Relaxed point defects in AcAl2 (P6/mmm)

Each is one defect in a periodic cell, named by the atoms that it adds and removes. Nearby atoms may have rearranged, and its site needn't be the most stable one. Unless it was free, the lattice is the bulk crystal's, which may come from another functional.

One Ac vacancy (Ac17Al36), relaxed in r2SCAN:
53
Lattice="0 0 9.5084 6.7869 11.7553 0 -13.5739 0 0" pbc="T T T"
Ac -9.062 0 0
Ac -4.512 0 0
Ac -6.787 3.918 0
Ac -2.256 3.908 0
Ac 2.256 3.908 0
Ac -4.531 7.848 0
Ac 0 7.837 0
Ac 4.531 7.848 0
Al -6.787 1.303 2.355
Al -9.053 2.61 2.353
Al -4.52 2.61 2.353
Al -9.052 5.226 2.355
Al -4.522 5.226 2.355
Al 0 5.22 2.353
Al -6.787 6.536 2.353
Al -2.265 6.529 2.355
Al 2.265 6.529 2.355
Al -2.266 9.145 2.353
Al 2.266 9.145 2.353
Al 0 10.452 2.355
Al -11.303 1.311 2.452
Al -2.271 1.311 2.452
Al 0 2.623 2.452
Al -6.787 9.133 2.452
Al -4.516 10.444 2.452
Al 4.516 10.444 2.452
Ac -9.029 0 4.754
Ac -4.545 0 4.754
Ac 0 0 4.754
Ac -6.787 3.918 4.754
Ac -2.273 3.936 4.754
Ac 2.273 3.936 4.754
Ac -4.514 7.819 4.754
Ac 0 7.837 4.754
Ac 4.514 7.819 4.754
Al -11.303 1.311 7.057
Al -2.271 1.311 7.057
Al 0 2.623 7.057
Al -6.787 9.133 7.057
Al -4.516 10.444 7.057
Al 4.516 10.444 7.057
Al -6.787 1.303 7.153
Al -9.053 2.61 7.156
Al -4.52 2.61 7.156
Al -9.052 5.226 7.153
Al -4.522 5.226 7.153
Al 0 5.22 7.156
Al -6.787 6.536 7.156
Al -2.265 6.529 7.153
Al 2.265 6.529 7.153
Al -2.266 9.145 7.156
Al 2.266 9.145 7.156
Al 0 10.452 7.153

One Al vacancy (Ac18Al35), relaxed in r2SCAN:
53
Lattice="0 0 9.5084 6.7869 11.7553 0 -13.5739 0 0" pbc="T T T"
Ac -2.264 3.92 0.022
Ac 2.264 3.92 0.022
Ac 6.787 11.753 0.022
Al -11.272 1.284 2.377
Al -6.787 1.301 2.377
Al -2.301 1.284 2.377
Al -9.048 2.617 2.377
Al -4.526 2.617 2.377
Al -9.045 5.227 2.377
Al -4.529 5.227 2.377
Al 0 5.27 2.377
Al -6.787 6.531 2.377
Al -2.267 6.53 2.377
Al 2.267 6.53 2.377
Al -6.787 9.138 2.377
Al -2.258 9.145 2.377
Al 2.258 9.145 2.377
Al -4.528 10.445 2.377
Al 0 10.449 2.377
Al 4.528 10.445 2.377
Ac -2.264 3.92 4.732
Ac 2.264 3.92 4.732
Ac 6.787 11.753 4.732
Ac -9.051 0.001 4.766
Ac -4.523 0.001 4.766
Ac -6.787 3.925 4.762
Ac -9.044 7.834 4.762
Ac -4.53 7.834 4.762
Ac 0 7.834 4.766
Al -11.322 1.312 7.131
Al -6.787 1.311 7.131
Al -2.252 1.312 7.131
Al -9.056 2.619 7.131
Al -4.518 2.619 7.131
Al 0 2.612 7.131
Al -9.052 5.223 7.131
Al -4.522 5.223 7.131
Al 0 5.213 7.131
Al -6.787 6.531 7.131
Al -2.265 6.521 7.131
Al 2.265 6.521 7.131
Al -6.787 9.146 7.131
Al -2.267 9.141 7.131
Al 2.267 9.141 7.131
Al 0 10.449 7.131
Al -4.534 10.452 7.131
Al 4.534 10.452 7.131
Ac -9.051 0.001 9.497
Ac -4.523 0.001 9.497
Ac -6.787 3.925 9.5
Ac -9.044 7.834 9.5
Ac -4.53 7.834 9.5
Ac 0 7.834 9.497
